Relaxed structures: P63/mmc LiO(0001) on P42/mnm TiO2(101)

6 cells of LiO(0001) on 2 of TiO2(101), with [01-10] along [10-1]; the film is strained by +1.6% and −1.4% in the plane and +0.2% along its normal. The learned potential PET-MAD placed the film on the substrate, for up to three pairs of terminations. DFT then relaxed up to 6 Å on each side of the interface, with the rest of the substrate held and the rest of the film rigid, and the same atoms of each slab alone.

The interface (60 Li, 124 O and 32 Ti atoms), relaxed in r2SCAN+rVV10:
216
Lattice="0 5.4581 0 -9.175 0 0 0 0 51.84" pbc="T T F"
O -8.214 1.795 6.597
O -3.626 1.795 6.597
O -7.845 4.523 6.598
O -3.257 4.523 6.598
Ti -8.947 0.342 7.402
Ti -4.359 0.342 7.402
Ti -7.109 3.07 7.402
Ti -2.522 3.07 7.402
O -5.978 1.435 8.042
O -1.391 1.435 8.042
O -5.492 4.165 8.043
O -0.904 4.165 8.043
O -8.252 0.213 9.075
O -3.664 0.213 9.075
O -7.805 2.943 9.075
O -3.218 2.943 9.075
Ti -6.774 1.361 9.755
Ti -2.187 1.361 9.755
Ti -4.694 4.089 9.752
Ti -0.107 4.089 9.752
O -5.501 2.569 10.544
O -0.913 2.569 10.544
O -5.969 5.298 10.544
O -1.381 5.298 10.544
O -7.771 1.347 11.512
O -3.183 1.347 11.512
O -8.284 4.076 11.514
O -3.697 4.076 11.514
Ti -4.588 2.554 12.28
Ti 0 2.554 12.28
Ti -6.881 5.283 12.28
Ti -2.294 5.283 12.28
O -5.485 0.998 13.037
O -0.898 0.998 13.037
O -5.983 3.727 13.037
O -1.396 3.727 13.037
O -8.277 2.507 14.01
O -3.689 2.507 14.01
O -7.779 5.237 14.01
O -3.192 5.237 14.01
Ti -4.588 0.952 14.766
Ti 0 0.952 14.766
Ti -6.881 3.681 14.766
Ti -2.294 3.681 14.766
O -5.983 2.125 15.522
O -1.396 2.125 15.522
O -5.485 4.854 15.522
O -0.898 4.854 15.522
O -8.277 0.905 16.495
O -3.689 0.905 16.495
O -7.779 3.634 16.495
O -3.192 3.634 16.495
Ti -6.881 2.078 17.252
Ti -2.294 2.078 17.252
Ti -4.588 4.807 17.252
Ti 0 4.807 17.252
O -5.983 0.522 18.008
O -1.396 0.522 18.008
O -5.485 3.251 18.008
O -0.898 3.251 18.008
O -7.779 2.032 18.981
O -3.192 2.032 18.981
O -8.277 4.761 18.981
O -3.689 4.761 18.981
Ti -6.881 0.476 19.737
Ti -2.294 0.476 19.737
Ti -4.588 3.205 19.737
Ti 0 3.205 19.737
O -5.477 1.66 20.524
O -0.888 1.662 20.515
O -5.994 4.385 20.529
O -1.406 4.388 20.514
O -7.789 0.445 21.477
O -3.201 0.446 21.489
O -8.273 3.178 21.488
O -3.677 3.174 21.473
Ti -4.501 1.658 22.247
Ti -6.974 4.37 22.237
Ti -2.365 4.374 22.226
Ti -9.077 1.646 22.275
O -0.896 0.034 22.943
O -5.531 0.079 22.959
O -5.959 2.797 22.956
O -1.394 2.769 22.953
O -8.248 1.571 23.983
O -3.719 1.593 24.009
O -7.782 4.289 24.009
O -3.224 4.326 23.955
Ti -6.639 2.662 24.642
Ti -2.115 2.664 24.621
Ti -0.176 5.327 24.606
Ti -4.766 5.353 24.585
O -1.313 1.224 25.384
O -5.544 3.944 25.408
O -1.022 3.961 25.398
O -5.904 1.21 25.542
Li -7.341 0.992 27.202
Li -1.412 1.041 27.225
Li -4.655 1.151 27.239
O -9.015 0.147 27.838
O -2.983 0.175 27.841
O -7.486 2.701 28.024
O -5.982 0.124 28.105
O -1.41 2.719 28.091
O -4.494 2.756 28.124
Li -4.453 4.53 28.549
Li -1.413 4.514 28.469
Li -7.523 4.483 28.558
Li -9.034 1.929 28.745
Li -2.954 1.933 28.797
Li -5.997 1.931 28.922
O -9.038 0.06 29.361
O -2.952 0.072 29.364
O -7.534 2.77 29.541
O -6 0.073 29.604
O -1.414 2.746 29.598
O -4.458 2.767 29.628
Li -7.538 0.917 30.628
Li -4.462 0.92 30.642
Li -1.407 0.935 30.589
Li -9.071 3.691 30.609
Li -5.986 3.748 30.646
Li -2.932 3.696 30.624
O -9.055 1.839 31.775
O -5.999 1.843 31.781
O -2.938 1.839 31.778
O -7.531 4.574 31.773
O -4.463 4.578 31.777
O -1.41 4.575 31.768
Li -9.055 0.04 32.531
Li -5.997 0.04 32.531
Li -2.939 0.04 32.531
Li -7.526 2.769 32.531
Li -4.468 2.769 32.531
Li -1.409 2.769 32.531
O -9.055 1.845 33.301
O -5.997 1.845 33.301
O -2.939 1.845 33.301
O -7.526 4.574 33.301
O -4.468 4.574 33.301
O -1.409 4.574 33.301
Li -7.526 0.952 34.424
Li -4.468 0.952 34.424
Li -1.409 0.952 34.424
Li -9.055 3.681 34.424
Li -5.997 3.681 34.424
Li -2.939 3.681 34.424
O -9.056 0.059 35.547
O -5.997 0.059 35.547
O -2.939 0.059 35.547
O -7.526 2.788 35.547
O -4.468 2.788 35.547
O -1.41 2.788 35.547
Li -9.055 1.863 36.318
Li -5.997 1.863 36.318
Li -2.939 1.863 36.318
Li -7.526 4.592 36.318
Li -4.468 4.592 36.318
Li -1.41 4.592 36.318
O -9.055 0.059 37.088
O -5.997 0.059 37.088
O -2.939 0.059 37.088
O -7.526 2.788 37.088
O -4.468 2.788 37.088
O -1.409 2.788 37.088
Li -7.526 0.952 38.211
Li -4.468 0.952 38.211
Li -1.409 0.952 38.211
Li -9.055 3.68 38.211
Li -5.997 3.68 38.211
Li -2.939 3.68 38.211
O -9.055 1.845 39.334
O -5.997 1.845 39.334
O -2.939 1.845 39.334
O -7.526 4.574 39.334
O -4.468 4.574 39.334
O -1.409 4.574 39.334
Li -9.055 0.04 40.105
Li -5.997 0.04 40.105
Li -2.939 0.04 40.105
Li -7.526 2.769 40.105
Li -4.468 2.769 40.105
Li -1.409 2.769 40.105
O -9.055 1.845 40.875
O -5.997 1.845 40.875
O -2.939 1.845 40.875
O -7.526 4.574 40.875
O -4.468 4.574 40.875
O -1.409 4.574 40.875
Li -7.529 0.971 41.98
Li -4.47 0.971 41.98
Li -1.412 0.971 41.98
Li -9.056 3.668 41.992
Li -5.998 3.668 41.992
Li -2.94 3.668 41.992
O -9.056 0.038 43.013
O -5.997 0.038 43.013
O -2.939 0.038 43.013
O -7.526 2.817 43.166
O -4.467 2.817 43.166
O -1.409 2.817 43.166
Li -7.525 4.689 43.767
Li -4.466 4.689 43.767
Li -1.408 4.689 43.767
Li -9.056 1.754 44.034
Li -5.998 1.754 44.034
Li -2.939 1.754 44.034
O -9.053 5.434 44.54
O -5.995 5.434 44.54
O -2.937 5.434 44.54
O -7.523 2.84 44.692
O -4.465 2.84 44.692
O -1.407 2.84 44.692
Li -9.055 3.746 45.261
Li -5.996 3.746 45.261
Li -2.938 3.746 45.261

The strained slab of P63/mmc LiO(0001) alone (60 Li and 60 O atoms), relaxed in r2SCAN+rVV10:
120
Lattice="0 5.4581 0 -9.175 0 0 0 0 32" pbc="T T F"
Li -7.53 0.998 7.026
Li -4.472 0.998 7.026
Li -1.413 0.998 7.026
O -9.059 0.085 7.585
O -6.001 0.085 7.585
O -2.943 0.085 7.585
O -7.53 2.687 7.762
O -4.472 2.687 7.762
O -1.414 2.687 7.762
Li -7.531 4.46 8.268
Li -4.472 4.46 8.268
Li -1.414 4.46 8.268
Li -9.06 1.952 8.545
Li -6.002 1.952 8.545
Li -2.943 1.952 8.545
O -9.061 0.078 9.11
O -6.002 0.078 9.11
O -2.944 0.078 9.11
O -7.531 2.765 9.285
O -4.473 2.765 9.285
O -1.415 2.765 9.285
Li -7.532 0.93 10.32
Li -4.474 0.93 10.32
Li -1.415 0.93 10.32
Li -9.061 3.694 10.334
Li -6.003 3.694 10.334
Li -2.945 3.694 10.334
O -7.532 4.565 11.447
O -4.474 4.565 11.447
O -1.416 4.565 11.447
O -9.062 1.828 11.451
O -6.003 1.828 11.451
O -2.945 1.828 11.451
Li -9.062 0.025 12.207
Li -6.003 0.025 12.207
Li -2.945 0.025 12.207
Li -7.533 2.754 12.207
Li -4.474 2.754 12.207
Li -1.416 2.754 12.207
O -9.062 1.83 12.977
O -6.003 1.83 12.977
O -2.945 1.83 12.977
O -7.533 4.559 12.977
O -4.474 4.559 12.977
O -1.416 4.559 12.977
Li -7.533 0.937 14.101
Li -4.474 0.937 14.101
Li -1.416 0.937 14.101
Li -9.062 3.666 14.101
Li -6.003 3.666 14.101
Li -2.945 3.666 14.101
O -9.062 0.044 15.224
O -6.004 0.044 15.224
O -2.945 0.044 15.224
O -7.533 2.773 15.224
O -4.474 2.773 15.224
O -1.416 2.773 15.224
Li -9.062 1.849 15.994
Li -6.004 1.849 15.994
Li -2.945 1.849 15.994
Li -7.533 4.578 15.994
Li -4.474 4.578 15.994
Li -1.416 4.578 15.994
O -9.062 0.044 16.765
O -6.003 0.044 16.765
O -2.945 0.044 16.765
O -7.533 2.773 16.765
O -4.474 2.773 16.765
O -1.416 2.773 16.765
Li -7.532 0.937 17.888
Li -4.474 0.937 17.888
Li -1.416 0.937 17.888
Li -9.062 3.666 17.888
Li -6.003 3.666 17.888
Li -2.945 3.666 17.888
O -9.062 1.83 19.011
O -6.003 1.83 19.011
O -2.945 1.83 19.011
O -7.533 4.559 19.011
O -4.474 4.559 19.011
O -1.416 4.559 19.011
Li -9.062 0.025 19.782
Li -6.003 0.025 19.782
Li -2.945 0.025 19.782
Li -7.533 2.754 19.782
Li -4.474 2.754 19.782
Li -1.416 2.754 19.782
O -9.062 1.83 20.552
O -6.003 1.83 20.552
O -2.945 1.83 20.552
O -7.533 4.559 20.552
O -4.474 4.559 20.552
O -1.416 4.559 20.552
Li -7.535 0.957 21.657
Li -4.477 0.957 21.657
Li -1.418 0.957 21.657
Li -9.063 3.653 21.669
Li -6.005 3.653 21.669
Li -2.946 3.653 21.669
O -9.062 0.024 22.689
O -6.004 0.024 22.689
O -2.945 0.024 22.689
O -7.532 2.803 22.842
O -4.474 2.803 22.842
O -1.416 2.803 22.842
Li -7.531 4.675 23.444
Li -4.473 4.675 23.444
Li -1.415 4.675 23.444
Li -9.062 1.74 23.71
Li -6.004 1.74 23.71
Li -2.946 1.74 23.71
O -9.06 5.419 24.216
O -6.002 5.419 24.216
O -2.943 5.419 24.216
O -7.53 2.826 24.368
O -4.471 2.826 24.368
O -1.413 2.826 24.368
Li -9.061 3.731 24.937
Li -6.003 3.731 24.937
Li -2.945 3.731 24.937
